Relaxed point defects in Cs2Ga2As2O (C2/m)

Each is one defect in a periodic cell, named by the atoms that it adds and removes. Nearby atoms may have rearranged, and its site needn't be the most stable one. Unless it was free, the lattice is the bulk crystal's, which may come from another functional.

O in place of one Ga atom (As16Cs16Ga15O9, charge -3), loosely relaxed in r2SCAN+rVV10:
56
Lattice="4.3032 -8.17 -7.2547 -4.3032 -8.17 7.2547 -12.2896 0 0.0378" pbc="T T T"
O 3.982 -8.17 -7.121
As 0.659 -8.17 -5.604
Cs -8.578 -10.079 -4.942
Cs -2.685 -8.156 -4.877
Cs -8.595 -6.236 -4.939
Cs -5.605 -12.304 -2.385
Cs 0.627 -10.263 -2.386
Cs -5.529 -8.18 -2.431
Cs 0.625 -6.086 -2.386
Cs -5.584 -4.057 -2.384
As -2.694 -10.223 -1.576
As -2.687 -6.12 -1.573
As -2.715 -14.194 -1.498
As -8.886 -12.213 -1.515
As -8.849 -8.17 -1.539
As -8.875 -4.123 -1.51
As -2.717 -2.161 -1.505
Ga -1.86 -8.172 -0.377
Ga -8.081 -14.289 -0.264
Ga -1.827 -12.201 -0.279
Ga -8.028 -10.207 -0.328
Ga -8.023 -6.134 -0.328
Ga -1.824 -4.143 -0.272
Ga -8.067 -2.043 -0.271
O -6.17 -10.178 0.028
O -0.014 -8.168 -0.042
O -6.162 -6.153 0.02
O -6.195 -14.233 0.064
O -6.189 -2.117 0.079
O -12.294 -12.141 0.186
O -12.289 -4.198 0.182
Ga -4.322 -10.201 0.389
Ga -10.477 -8.165 0.449
Ga -4.315 -6.133 0.389
Ga -4.377 -14.244 0.46
Ga -4.369 -2.101 0.467
Ga -10.416 -12.202 0.574
Ga -10.414 -4.127 0.571
As -3.486 -8.167 1.577
As -9.599 -14.189 1.687
As -3.487 -12.205 1.661
As -9.616 -10.116 1.674
As -9.615 -6.212 1.673
As -3.476 -4.141 1.674
As -9.584 -2.142 1.675
Cs -6.707 -8.156 2.432
Cs -6.797 -12.172 2.489
Cs -6.779 -4.147 2.491
Cs -12.993 -10.151 2.593
Cs -12.98 -6.171 2.618
O -13.99 -8.175 4.573
Cs -9.387 -8.194 4.843
Cs -3.591 -10.024 5.388
Cs -3.585 -6.324 5.396
As -12.495 -8.158 5.491
Ga -6.341 -8.178 6.92

O in place of one Ga atom (As16Cs16Ga15O9, charge +2, atomic moments summing to 0.5 μB), loosely relaxed in r2SCAN+rVV10:
56
Lattice="4.3032 -8.17 -7.2547 -4.3032 -8.17 7.2547 -12.2896 0 0.0378" pbc="T T T"
O -5.272 -8.175 -6.201
As 0.748 -8.17 -5.86
Cs -8.592 -10.055 -5.094
Cs -8.601 -6.274 -5.091
Cs -2.485 -8.182 -4.838
Cs 0.642 -10.204 -2.53
Cs 0.638 -6.153 -2.538
Cs -5.534 -12.164 -2.373
Cs -5.543 -8.18 -2.391
Cs -5.535 -4.175 -2.39
As -2.798 -14.25 -1.596
As -8.852 -12.218 -1.599
As -2.671 -10.167 -1.592
As -2.674 -6.173 -1.608
As -8.852 -4.124 -1.624
As -2.798 -2.089 -1.604
As -8.84 -8.17 -1.503
Ga -1.859 -4.126 -0.453
Ga -1.856 -12.217 -0.445
Ga -1.831 -8.164 -0.352
Ga -7.964 -14.127 -0.296
Ga -7.976 -10.219 -0.326
Ga -7.972 -6.113 -0.341
Ga -7.964 -2.225 -0.302
O -0.014 -12.226 -0.07
O -0.019 -4.11 -0.072
O -6.144 -14.161 -0.041
O -6.144 -10.187 0.031
O -6.141 -6.14 0.014
O -6.15 -2.191 -0.009
O -12.29 -8.15 0.117
Ga -10.483 -12.237 0.296
Ga -10.485 -4.104 0.273
Ga -4.348 -14.206 0.4
Ga -4.3 -10.17 0.387
Ga -10.463 -8.163 0.386
Ga -4.298 -6.153 0.374
Ga -4.344 -2.136 0.393
As -3.434 -12.22 1.56
As -9.578 -10.285 1.643
As -3.458 -8.158 1.62
As -9.561 -6.027 1.632
As -3.421 -4.117 1.557
As -9.528 -14.325 1.665
As -9.528 -2.052 1.658
Cs -12.94 -10.246 2.416
Cs -6.806 -8.154 2.446
Cs -12.918 -6.069 2.422
Cs -6.684 -12.195 2.517
Cs -6.659 -4.135 2.541
Cs -3.702 -10.099 4.962
Cs -9.997 -8.171 4.983
Cs -3.691 -6.246 4.979
As -13.374 -8.178 6.477
Ga -6.212 -8.172 6.661
O -4.484 -8.174 7.071

O in place of one Ga atom (As16Cs16Ga15O9, charge -2, atomic moments summing to 0.5 μB), relaxed in r2SCAN+rVV10:
56
Lattice="4.3032 -8.17 -7.2547 -4.3032 -8.17 7.2547 -12.2896 0 0.0378" pbc="T T T"
O 3.996 -8.166 -7.174
As 0.658 -8.169 -5.617
Cs -8.576 -10.069 -4.967
Cs -8.589 -6.252 -4.965
Cs -2.673 -8.159 -4.898
Cs -5.58 -12.248 -2.39
Cs 0.614 -10.23 -2.41
Cs -5.544 -8.181 -2.416
Cs 0.617 -6.116 -2.402
Cs -5.57 -4.111 -2.387
As -2.699 -10.206 -1.568
As -2.698 -6.14 -1.569
As -2.746 -14.203 -1.524
As -8.886 -12.157 -1.545
As -8.848 -8.169 -1.542
As -8.877 -4.178 -1.544
As -2.741 -2.143 -1.516
Ga -1.86 -8.171 -0.352
Ga -1.845 -12.202 -0.304
Ga -8.017 -10.18 -0.311
Ga -8.013 -6.161 -0.311
Ga -1.839 -4.146 -0.302
Ga -8.04 -14.099 -0.242
Ga -8.034 -2.232 -0.243
O -6.167 -10.177 0.048
O -0.017 -8.172 -0.02
O -6.161 -6.16 0.038
O -6.184 -14.198 0.056
O -12.305 -12.152 0.143
O -12.298 -4.191 0.143
O -6.18 -2.149 0.069
Ga -4.319 -10.195 0.406
Ga -10.477 -8.167 0.44
Ga -4.314 -6.14 0.406
Ga -4.362 -14.236 0.457
Ga -10.442 -12.172 0.532
Ga -10.435 -4.157 0.534
Ga -4.357 -2.105 0.464
As -9.579 -14.157 1.644
As -3.486 -8.168 1.607
As -9.574 -2.175 1.646
As -3.475 -12.208 1.655
As -9.62 -10.124 1.675
As -9.621 -6.208 1.676
As -3.459 -4.135 1.66
Cs -6.753 -12.151 2.543
Cs -6.713 -8.158 2.457
Cs -6.743 -4.169 2.537
Cs -12.98 -10.175 2.594
Cs -12.961 -6.154 2.61
O -13.878 -8.173 4.596
Cs -9.536 -8.185 4.86
Cs -3.592 -6.318 5.347
Cs -3.595 -10.026 5.357
As -12.613 -8.163 5.791
Ga -6.341 -8.17 6.901

As in place of one O atom (As17Cs16Ga16O7, charge -1), loosely relaxed in r2SCAN+rVV10:
56
Lattice="4.3032 -8.17 -7.2547 -4.3032 -8.17 7.2547 -12.2896 0 0.0378" pbc="T T T"
Ga -5.89 -8.114 -6.698
As 0.72 -8.158 -5.67
Cs -8.645 -6.223 -4.886
Cs -2.527 -8.134 -4.796
Cs -8.599 -10.339 -4.379
Cs -5.546 -12.215 -2.379
Cs 0.644 -6.131 -2.387
Cs -5.584 -4.109 -2.423
Cs 0.63 -10.202 -2.337
Cs -5.495 -8.13 -2.346
As -2.788 -14.216 -1.678
As -2.835 -2.092 -1.685
As -2.668 -10.186 -1.577
As -2.674 -6.059 -1.579
As -8.864 -4.043 -1.563
As -8.851 -12.274 -1.505
As -8.814 -8.123 -1.513
Ga -1.842 -12.269 -0.416
Ga -1.843 -8.111 -0.399
Ga -1.795 -3.97 -0.376
Ga -7.966 -14.282 -0.333
Ga -7.994 -10.201 -0.343
Ga -7.993 -6.051 -0.331
Ga -7.97 -2.045 -0.335
O -6.148 -14.176 0.033
O -0.002 -12.291 -0.006
O -6.144 -10.188 0.021
O -12.287 -8.165 0.038
O -6.142 -6.074 0.031
O -12.281 -4.297 0.039
O -6.145 -2.125 0.026
As 0.003 -0.744 -0.027
Ga -4.325 -14.282 0.372
Ga -10.451 -12.26 0.445
Ga -4.293 -10.196 0.379
Ga -10.442 -8.101 0.444
Ga -4.287 -6.044 0.381
Ga -10.481 -3.97 0.417
Ga -4.318 -2.043 0.375
As -3.436 -12.273 1.537
As -9.62 -10.183 1.611
As -3.472 -8.125 1.557
As -9.609 -6.055 1.629
As -3.413 -4.032 1.606
As -9.513 -14.198 1.721
As -9.462 -2.076 1.717
Cs -6.745 -12.203 2.424
Cs -12.911 -10.192 2.367
Cs -6.785 -8.119 2.394
Cs -12.931 -6.109 2.427
Cs -6.695 -4.08 2.457
Cs -3.658 -10.375 4.416
Cs -9.766 -8.162 4.828
Cs -3.65 -6.228 4.906
As -13.011 -8.154 5.714
Ga -6.411 -8.133 6.736

As in place of one Cs atom (As17Cs15Ga16O8, charge +2), relaxed in r2SCAN+rVV10:
56
Lattice="4.3032 -8.17 -7.2547 -4.3032 -8.17 7.2547 -12.2896 0 0.0378" pbc="T T T"
Ga -6.14 -8.165 -6.889
As 0.85 -8.173 -5.74
Cs -2.494 -8.164 -5.17
Cs -8.506 -10.109 -4.627
Cs -8.499 -6.252 -4.611
Cs -5.548 -12.132 -2.406
Cs 0.585 -10.178 -2.391
Cs 0.565 -6.152 -2.387
Cs -5.558 -4.236 -2.414
As -4.427 -8.213 -2.284
As -2.694 -14.337 -1.674
As -2.694 -2.026 -1.672
As -8.839 -12.199 -1.593
As -2.923 -9.964 -1.634
As -2.96 -6.417 -1.637
As -8.853 -4.151 -1.554
As -8.709 -8.176 -1.512
Ga -7.995 -14.258 -0.471
Ga -7.995 -2.077 -0.451
Ga -7.971 -10.215 -0.3
Ga -1.821 -8.18 -0.278
Ga -7.982 -6.146 -0.283
Ga -1.773 -12.637 -0.242
Ga -1.784 -3.729 -0.239
O -6.145 -14.278 -0.105
O -0.016 -12.198 -0.106
O -0.021 -4.128 -0.06
O -6.148 -2.069 -0.094
O 0.005 -8.163 -0.032
Ga -4.328 -14.314 0.287
O -6.203 -10.371 0.313
O -6.219 -5.993 0.332
Ga -4.329 -2.039 0.293
Ga -10.444 -12.25 0.382
Ga -10.421 -8.173 0.428
Ga -10.452 -4.103 0.412
Ga -4.392 -10.172 0.493
Ga -4.409 -6.198 0.485
As -9.596 -14.303 1.526
As -3.429 -12.278 1.51
As -3.444 -4.087 1.5
As -9.608 -2.029 1.542
As -9.649 -10.246 1.629
As -9.654 -6.111 1.645
As -3.456 -8.18 1.663
Cs -6.788 -12.351 2.434
Cs -6.844 -8.179 2.43
Cs -6.799 -3.991 2.442
Cs -12.92 -10.257 2.482
Cs -12.927 -6.087 2.486
Cs -3.632 -10.228 4.828
Cs -9.857 -8.188 4.783
Cs -3.634 -6.137 4.82
As -13.124 -8.179 5.65
Ga -6.113 -8.18 6.869
O -4.295 -8.171 7.203

As in place of one Cs atom (As17Cs15Ga16O8, charge -2), loosely relaxed in r2SCAN+rVV10:
56
Lattice="4.3032 -8.17 -7.2547 -4.3032 -8.17 7.2547 -12.2896 0 0.0378" pbc="T T T"
Ga -6.154 -8.167 -6.926
As 0.789 -8.153 -5.684
Cs -8.673 -6.083 -4.907
Cs -8.483 -10.131 -4.8
Cs -2.654 -8.113 -4.787
Cs -5.581 -12.536 -2.538
Cs 0.891 -10.162 -2.469
Cs 0.617 -6.185 -2.403
Cs -5.511 -4.293 -2.403
As -4.605 -9.437 -1.983
As -2.279 -10.069 -1.907
As -2.685 -14.285 -1.582
As -8.807 -4.145 -1.645
As -2.697 -2.063 -1.588
As -8.788 -12.2 -1.517
As -8.659 -8.176 -1.519
As -2.697 -6.129 -1.541
Ga -1.888 -12.136 -0.495
Ga -7.991 -2.062 -0.462
Ga -8.006 -14.282 -0.379
Ga -1.808 -8.179 -0.389
Ga -1.839 -4.108 -0.381
Ga -7.913 -6.139 -0.346
Ga -8.02 -10.184 -0.192
O -0.039 -12.216 -0.087
O -6.148 -2.07 -0.076
O -6.168 -14.342 0.004
O 0.019 -4.065 -0.047
O -12.243 -8.049 0.053
O -6.151 -5.958 0.232
Ga -4.675 -10.006 0.333
Ga -10.426 -4.086 0.332
Ga -4.323 -14.244 0.378
Ga -10.501 -12.219 0.393
Ga -10.409 -8.147 0.416
Ga -4.299 -6.168 0.402
Ga -4.32 -2.057 0.38
O -6.469 -10.207 0.803
As -3.544 -12.098 1.402
As -9.667 -14.292 1.539
As -9.586 -2.044 1.473
As -3.448 -8.176 1.62
As -9.593 -6.091 1.578
As -3.437 -4.045 1.605
As -9.742 -10.212 1.67
Cs -13.026 -10.2 2.413
Cs -12.925 -6.1 2.374
Cs -6.785 -3.991 2.402
Cs -6.803 -12.366 2.523
Cs -6.81 -8.024 2.551
Cs -3.683 -10.235 4.831
Cs -3.671 -6.073 4.833
Cs -9.802 -8.229 4.898
As -13.124 -8.144 5.613
Ga -6.179 -8.176 6.848
O -4.325 -8.174 7.2

As in place of one Cs atom (As17Cs15Ga16O8, charge -4), loosely relaxed in r2SCAN+rVV10:
56
Lattice="4.3032 -8.17 -7.2547 -4.3032 -8.17 7.2547 -12.2896 0 0.0378" pbc="T T T"
Ga -6.101 -8.17 -6.884
As 0.805 -8.171 -5.651
Cs -8.485 -10.134 -4.773
Cs -8.462 -6.22 -4.762
Cs -2.651 -8.163 -4.649
Cs 0.698 -10.238 -2.456
Cs -5.46 -12.141 -2.399
Cs 0.729 -6.13 -2.424
Cs -5.454 -4.214 -2.411
As -5.601 -8.138 -2.148
As -8.083 -8.171 -1.652
As -2.665 -14.292 -1.563
As -8.804 -12.248 -1.616
As -2.596 -6.099 -1.554
As -8.792 -4.09 -1.614
As -2.667 -2.058 -1.569
As -2.61 -10.247 -1.548
Ga -7.942 -14.272 -0.403
Ga -7.945 -2.072 -0.396
Ga -1.86 -12.256 -0.26
Ga -8.004 -10.242 -0.303
Ga -4.723 -9.57 -0.283
Ga -1.942 -8.178 -0.287
Ga -8.005 -6.101 -0.299
Ga -1.857 -4.093 -0.274
Ga -4.702 -6.718 -0.233
O -6.101 -14.299 -0.034
O -12.254 -12.305 -0.018
O -12.257 -4.009 0.001
O -6.11 -2.025 -0.01
Ga -10.659 -8.19 0.122
O -6.238 -10.51 0.264
O -6.253 -5.83 0.304
Ga -10.42 -12.245 0.391
Ga -10.42 -4.085 0.394
Ga -4.254 -14.259 0.463
O -12.561 -8.179 0.524
Ga -4.26 -2.082 0.464
As -9.551 -14.293 1.528
As -3.684 -8.178 1.534
As -9.559 -2.041 1.535
As -9.64 -10.235 1.611
As -9.659 -6.113 1.59
As -3.333 -12.386 1.711
As -3.357 -3.982 1.678
Cs -6.666 -12.271 2.421
Cs -12.978 -10.234 2.436
Cs -6.922 -8.156 2.449
Cs -12.995 -6.102 2.428
Cs -6.691 -4.053 2.445
Cs -3.667 -10.25 4.826
Cs -3.671 -6.115 4.839
Cs -9.786 -8.182 4.935
As -13.1 -8.174 5.64
Ga -6.155 -8.177 6.887
O -16.568 -8.171 7.257

As in place of one Cs atom (As17Cs15Ga16O8, charge +1, atomic moments summing to 0.5 μB), loosely relaxed in r2SCAN+rVV10:
56
Lattice="4.3032 -8.17 -7.2547 -4.3032 -8.17 7.2547 -12.2896 0 0.0378" pbc="T T T"
Ga -6.135 -8.166 -6.886
As 0.835 -8.172 -5.737
Cs -2.52 -8.164 -5.12
Cs -8.522 -10.104 -4.647
Cs -8.51 -6.243 -4.631
Cs -5.539 -12.132 -2.399
Cs 0.582 -10.177 -2.39
Cs 0.576 -6.172 -2.379
Cs -5.541 -4.243 -2.401
As -4.432 -8.189 -2.279
As -2.702 -14.34 -1.669
As -2.704 -2.028 -1.663
As -8.838 -12.206 -1.604
As -2.894 -9.986 -1.627
As -2.9 -6.371 -1.624
As -8.842 -4.144 -1.577
As -8.705 -8.181 -1.499
Ga -8.01 -14.263 -0.451
Ga -8.009 -2.083 -0.432
Ga -1.801 -12.597 -0.258
Ga -7.955 -10.224 -0.312
Ga -1.845 -8.177 -0.257
Ga -7.959 -6.14 -0.306
Ga -1.819 -3.786 -0.256
O -6.154 -14.276 -0.085
O -0.025 -12.196 -0.12
O -0.035 -4.145 -0.082
O -6.154 -2.072 -0.074
O -0.005 -8.173 -0.011
Ga -4.332 -14.307 0.308
O -6.183 -10.373 0.289
O -6.189 -5.987 0.296
Ga -4.332 -2.046 0.317
Ga -10.449 -12.249 0.368
Ga -10.428 -8.175 0.428
Ga -10.458 -4.104 0.383
Ga -4.356 -10.16 0.451
Ga -4.361 -6.192 0.454
As -9.616 -14.286 1.532
As -3.432 -12.277 1.531
As -3.442 -4.079 1.542
As -9.629 -2.053 1.544
As -9.641 -10.244 1.619
As -9.637 -6.109 1.625
As -3.462 -8.177 1.701
Cs -6.782 -12.333 2.429
Cs -6.838 -8.175 2.407
Cs -6.794 -4.007 2.432
Cs -12.918 -10.255 2.477
Cs -12.925 -6.087 2.48
Cs -3.64 -10.232 4.832
Cs -9.856 -8.19 4.794
Cs -3.639 -6.139 4.824
As -13.128 -8.18 5.648
Ga -6.122 -8.182 6.872
O -4.298 -8.172 7.204

As in place of one Cs atom (As17Cs15Ga16O8, charge -1, atomic moments summing to 0.5 μB), relaxed in r2SCAN+rVV10:
56
Lattice="4.3032 -8.17 -7.2547 -4.3032 -8.17 7.2547 -12.2896 0 0.0378" pbc="T T T"
Ga -6.151 -8.164 -6.89
As 0.797 -8.144 -5.696
Cs -2.612 -8.111 -4.854
Cs -8.656 -6.084 -4.876
Cs -8.518 -10.139 -4.833
Cs -5.542 -12.426 -2.502
Cs 0.928 -10.168 -2.485
Cs 0.624 -6.17 -2.409
Cs -5.527 -4.262 -2.398
As -2.247 -10.086 -1.931
As -4.509 -9.288 -1.896
As -2.692 -14.29 -1.604
As -2.693 -6.13 -1.559
As -8.814 -4.132 -1.596
As -2.702 -2.047 -1.592
As -8.795 -12.211 -1.538
As -8.672 -8.177 -1.524
Ga -1.884 -12.17 -0.496
Ga -8.012 -14.277 -0.384
Ga -1.802 -8.145 -0.4
Ga -1.845 -4.087 -0.386
Ga -7.993 -2.055 -0.428
Ga -7.929 -6.147 -0.341
Ga -8.05 -10.197 -0.202
O -0.043 -12.222 -0.101
O -6.15 -2.06 -0.056
O -6.167 -14.326 -0.032
O -12.258 -8.073 0.034
O 0.007 -4.071 -0.047
O -6.154 -5.98 0.207
Ga -4.33 -14.263 0.349
Ga -10.504 -12.225 0.385
Ga -4.663 -10.094 0.397
Ga -10.419 -8.148 0.417
Ga -4.304 -6.142 0.389
Ga -10.442 -4.091 0.365
Ga -4.319 -2.051 0.374
O -6.47 -10.242 0.754
As -3.534 -12.12 1.397
As -9.665 -14.282 1.55
As -9.59 -2.05 1.532
As -3.47 -8.196 1.558
As -9.608 -6.097 1.602
As -3.436 -4.055 1.595
As -9.749 -10.214 1.661
Cs -13.023 -10.213 2.425
Cs -12.941 -6.108 2.403
Cs -6.773 -4.023 2.371
Cs -6.817 -12.368 2.533
Cs -6.825 -8.047 2.538
Cs -3.689 -10.231 4.848
Cs -3.668 -6.094 4.837
Cs -9.824 -8.224 4.876
As -13.137 -8.156 5.642
Ga -6.165 -8.169 6.852
O -4.317 -8.174 7.215

As in place of one Cs atom (As17Cs15Ga16O8, charge -3, atomic moments summing to 0.5 μB), relaxed in r2SCAN+rVV10:
56
Lattice="4.3032 -8.17 -7.2547 -4.3032 -8.17 7.2547 -12.2896 0 0.0378" pbc="T T T"
Ga -6.121 -8.174 -6.895
As 0.804 -8.167 -5.64
Cs -8.475 -10.098 -4.732
Cs -2.637 -8.167 -4.665
Cs -8.482 -6.223 -4.743
Cs -5.46 -12.172 -2.401
Cs -5.465 -4.177 -2.401
Cs 0.756 -10.146 -2.349
Cs 0.734 -6.21 -2.338
As -5.671 -8.179 -2.168
As -2.676 -14.295 -1.566
As -8.801 -12.255 -1.607
As -2.61 -10.254 -1.584
As -8.162 -8.175 -1.606
As -2.621 -6.088 -1.571
As -8.798 -4.093 -1.614
As -2.679 -2.047 -1.566
Ga -7.942 -14.285 -0.39
Ga -1.911 -8.174 -0.372
Ga -7.944 -2.065 -0.393
Ga -1.883 -12.269 -0.27
Ga -7.979 -10.267 -0.308
Ga -4.706 -9.594 -0.284
Ga -4.712 -6.751 -0.286
Ga -7.983 -6.081 -0.314
Ga -1.885 -4.07 -0.267
O 0.017 -12.276 -0.06
O 0.017 -4.064 -0.068
O -6.108 -14.312 -0.016
O -6.112 -2.032 -0.005
O -0.128 -8.163 0.204
O -6.231 -10.505 0.294
O -6.237 -5.84 0.292
Ga -10.445 -12.285 0.368
Ga -10.535 -8.168 0.434
Ga -10.447 -4.051 0.363
Ga -4.259 -14.265 0.473
Ga -4.26 -2.068 0.476
As -9.564 -14.297 1.538
As -3.624 -8.17 1.484
As -9.56 -2.05 1.537
As -9.657 -10.24 1.602
As -9.656 -6.095 1.595
As -3.353 -12.379 1.709
As -3.336 -3.943 1.717
Cs -6.67 -12.286 2.446
Cs -13.035 -10.218 2.384
Cs -13.04 -6.107 2.388
Cs -6.667 -4.047 2.44
Cs -6.861 -8.159 2.452
Cs -3.692 -10.257 4.802
Cs -3.689 -6.109 4.813
Cs -9.784 -8.18 4.962
As -13.109 -8.174 5.639
Ga -6.164 -8.173 6.896
O -4.291 -8.172 7.224

As in place of one Ga atom (As17Cs16Ga15O8, charge +2), loosely relaxed in r2SCAN+rVV10:
56
Lattice="4.3032 -8.17 -7.2547 -4.3032 -8.17 7.2547 -12.2896 0 0.0378" pbc="T T T"
O -7.838 -8.17 -7.177
As -6.109 -8.168 -6.823
As 0.868 -8.168 -5.647
Cs -8.657 -10.253 -4.759
Cs -2.433 -8.16 -4.8
Cs -8.658 -6.067 -4.762
Cs 0.608 -10.196 -2.413
Cs 0.61 -6.158 -2.412
Cs -5.481 -12.257 -2.348
Cs -5.502 -8.175 -2.328
Cs -5.477 -4.099 -2.345
As -2.655 -14.318 -1.578
As -8.815 -12.263 -1.55
As -2.686 -10.212 -1.574
As -2.689 -6.13 -1.579
As -2.648 -2.029 -1.572
As -8.826 -8.172 -1.538
As -8.814 -4.086 -1.545
Ga -7.946 -14.237 -0.36
Ga -1.854 -12.25 -0.39
Ga -1.844 -8.17 -0.38
Ga -1.855 -4.098 -0.386
Ga -7.953 -2.106 -0.354
Ga -7.978 -10.202 -0.341
Ga -7.977 -6.144 -0.339
O -6.134 -14.339 0.018
O -0.011 -12.266 -0.022
O -6.148 -10.229 0.025
O -12.292 -8.169 0.048
O -6.148 -6.111 0.031
O -0.014 -4.076 -0.004
O -6.141 -2 0.023
Ga -10.481 -12.195 0.347
Ga -4.28 -14.296 0.402
Ga -4.307 -10.205 0.396
Ga -10.459 -8.167 0.402
Ga -4.307 -6.127 0.396
Ga -10.481 -4.129 0.351
Ga -4.286 -2.038 0.404
As -9.642 -14.304 1.605
As -3.465 -12.253 1.579
As -9.608 -10.24 1.625
As -3.468 -8.167 1.582
As -9.612 -6.093 1.62
As -3.468 -4.078 1.582
As -9.636 -2.024 1.619
Cs -6.765 -12.239 2.436
Cs -12.938 -10.198 2.398
Cs -6.778 -8.162 2.421
Cs -12.941 -6.122 2.399
Cs -6.765 -4.079 2.442
Cs -3.677 -10.264 4.763
Cs -3.676 -6.095 4.765
Cs -9.842 -8.175 4.876
As -13.167 -8.173 5.758
Ga -6.173 -8.172 6.889

As in place of one Ga atom (As17Cs16Ga15O8, charge +1, atomic moments summing to 0.5 μB), loosely relaxed in r2SCAN+rVV10:
56
Lattice="4.3032 -8.17 -7.2547 -4.3032 -8.17 7.2547 -12.2896 0 0.0378" pbc="T T T"
O -8 -8.165 -7.14
As -6.201 -8.17 -6.872
As 0.818 -8.166 -5.639
Cs -8.638 -10.224 -4.788
Cs -2.469 -8.16 -4.818
Cs -8.64 -6.094 -4.788
Cs -5.496 -12.257 -2.367
Cs 0.628 -10.207 -2.409
Cs 0.628 -6.148 -2.406
Cs -5.494 -4.094 -2.367
Cs -5.5 -8.176 -2.348
As -2.676 -14.292 -1.571
As -8.818 -12.259 -1.553
As -2.68 -10.214 -1.572
As -8.816 -8.172 -1.551
As -2.68 -6.129 -1.574
As -2.672 -2.051 -1.569
As -8.82 -4.086 -1.549
Ga -7.976 -14.278 -0.367
Ga -1.84 -12.25 -0.374
Ga -7.978 -10.208 -0.351
Ga -1.838 -8.171 -0.377
Ga -1.839 -4.094 -0.371
Ga -7.977 -2.065 -0.361
Ga -7.978 -6.136 -0.349
O -6.15 -14.308 0.021
O 0.004 -12.273 -0.011
O -6.142 -10.218 0.021
O -12.287 -8.168 0.041
O -6.142 -6.121 0.022
O -12.287 -4.067 0.041
O -6.151 -2.028 0.023
Ga -4.308 -14.288 0.405
Ga -10.454 -12.212 0.381
Ga -4.301 -10.209 0.396
Ga -10.448 -8.167 0.4
Ga -4.301 -6.123 0.396
Ga -10.453 -4.123 0.388
Ga -4.309 -2.044 0.406
As -9.6 -14.259 1.633
As -3.463 -12.255 1.593
As -9.609 -10.213 1.616
As -3.465 -8.166 1.584
As -9.608 -6.123 1.617
As -3.466 -4.077 1.592
As -9.59 -2.082 1.644
Cs -6.767 -12.231 2.424
Cs -12.923 -10.2 2.419
Cs -6.778 -8.16 2.413
Cs -12.924 -6.123 2.421
Cs -6.761 -4.098 2.438
Cs -3.664 -10.236 4.818
Cs -3.668 -6.122 4.815
Cs -9.769 -8.177 4.866
As -13.033 -8.168 5.633
Ga -6.24 -8.171 6.888

Cs in place of one O atom (As16Cs17Ga16O7, charge +1), relaxed in r2SCAN+rVV10:
56
Lattice="4.3032 -8.17 -7.2547 -4.3032 -8.17 7.2547 -12.2896 0 0.0378" pbc="T T T"
Cs -7.887 -8.191 -7.146
Ga -5.235 -8.219 -6.224
As 1.01 -8.185 -5.867
Cs -2.171 -8.18 -4.647
Cs -8.542 -10.404 -4.465
Cs -8.572 -5.931 -4.483
Cs -5.655 -12.177 -2.423
Cs 0.632 -10.212 -2.357
Cs -5.615 -4.183 -2.381
Cs -5.442 -8.186 -2.303
Cs 0.646 -6.17 -2.339
As -3.016 -14.094 -1.865
As -2.963 -2.214 -1.836
As -2.662 -10.266 -1.557
As -8.893 -12.351 -1.542
As -8.8 -8.183 -1.516
As -2.639 -6.065 -1.541
As -8.874 -4.017 -1.523
Ga -1.858 -12.365 -0.418
Ga -8.013 -10.281 -0.351
Ga -1.86 -8.178 -0.391
Ga -1.828 -3.966 -0.385
Ga -7.955 -14.283 -0.29
Ga -8.002 -6.094 -0.34
Ga -7.942 -2.076 -0.284
O -0.032 -12.668 -0.024
O -6.162 -10.283 0.016
O -0.012 -8.184 -0.002
O -6.152 -6.084 0.023
O -12.288 -3.691 0.04
O -6.13 -2.023 0.05
O -6.146 -14.353 0.064
Ga -4.309 -14.312 0.312
Ga -4.293 -2.059 0.32
Ga -10.496 -12.403 0.397
Ga -4.309 -10.276 0.38
Ga -10.457 -8.188 0.423
Ga -4.297 -6.082 0.39
Ga -10.47 -3.995 0.432
As -3.514 -8.184 1.548
As -3.425 -12.336 1.563
As -9.673 -10.31 1.573
As -9.652 -6.088 1.591
As -3.409 -4.029 1.578
As -9.367 -14.164 1.868
As -9.33 -2.249 1.893
Cs -6.862 -8.171 2.343
Cs -6.686 -12.203 2.424
Cs -12.956 -10.184 2.379
Cs -12.95 -6.17 2.402
Cs -6.661 -4.161 2.448
Cs -3.772 -10.377 4.531
Cs -3.817 -6.02 4.533
Cs -10.02 -8.192 4.713
As -13.223 -8.182 5.862
Ga -6.78 -8.136 6.195

Cs in place of one O atom (As16Cs17Ga16O7, charge +3), loosely relaxed in r2SCAN+rVV10:
56
Lattice="4.3032 -8.17 -7.2547 -4.3032 -8.17 7.2547 -12.2896 0 0.0378" pbc="T T T"
Ga -5.179 -8.131 -6.46
As 0.891 -8.201 -5.696
Cs -2.293 -8.171 -4.592
Cs -8.614 -6.029 -4.641
Cs -8.555 -10.491 -4.276
Cs -5.539 -12.215 -2.384
Cs 0.651 -6.195 -2.373
Cs -5.576 -4.133 -2.413
Cs 0.613 -10.211 -2.299
Cs -5.464 -8.154 -2.297
As -2.795 -14.187 -1.779
As -2.825 -2.13 -1.784
As -2.661 -10.243 -1.558
As -8.865 -4.058 -1.586
As -8.846 -12.325 -1.494
As -8.802 -8.162 -1.523
As -2.634 -6.046 -1.547
Ga -1.825 -12.281 -0.381
Ga -1.841 -8.152 -0.375
Ga -7.952 -2.124 -0.357
Ga -7.947 -14.275 -0.347
Ga -7.986 -10.222 -0.328
Ga -7.986 -6.09 -0.349
Ga -1.831 -4.016 -0.34
O -6.145 -14.376 0.02
O 0.004 -12.443 -0.006
O -6.145 -10.255 0.021
O -12.289 -8.159 0.04
O -6.145 -6.053 0.022
O -12.291 -3.706 0.045
O -6.145 -2.027 0.012
Cs 0.004 -0.668 -0.016
Ga -4.342 -14.269 0.384
Ga -10.46 -12.279 0.419
Ga -4.305 -10.215 0.37
Ga -10.447 -8.149 0.417
Ga -4.303 -6.083 0.384
Ga -10.457 -4.016 0.369
Ga -4.34 -2.115 0.385
As -3.436 -12.318 1.532
As -9.629 -10.242 1.599
As -3.488 -8.155 1.563
As -9.651 -6.043 1.581
As -3.422 -4.044 1.614
As -9.512 -14.185 1.828
As -9.448 -2.128 1.805
Cs -12.902 -10.186 2.348
Cs -6.825 -8.141 2.336
Cs -6.752 -12.213 2.418
Cs -12.938 -6.165 2.4
Cs -6.707 -4.123 2.451
Cs -3.746 -10.487 4.357
Cs -9.999 -8.178 4.628
Cs -3.677 -6.045 4.676
As -13.183 -8.205 5.732
Ga -7.112 -8.142 6.493
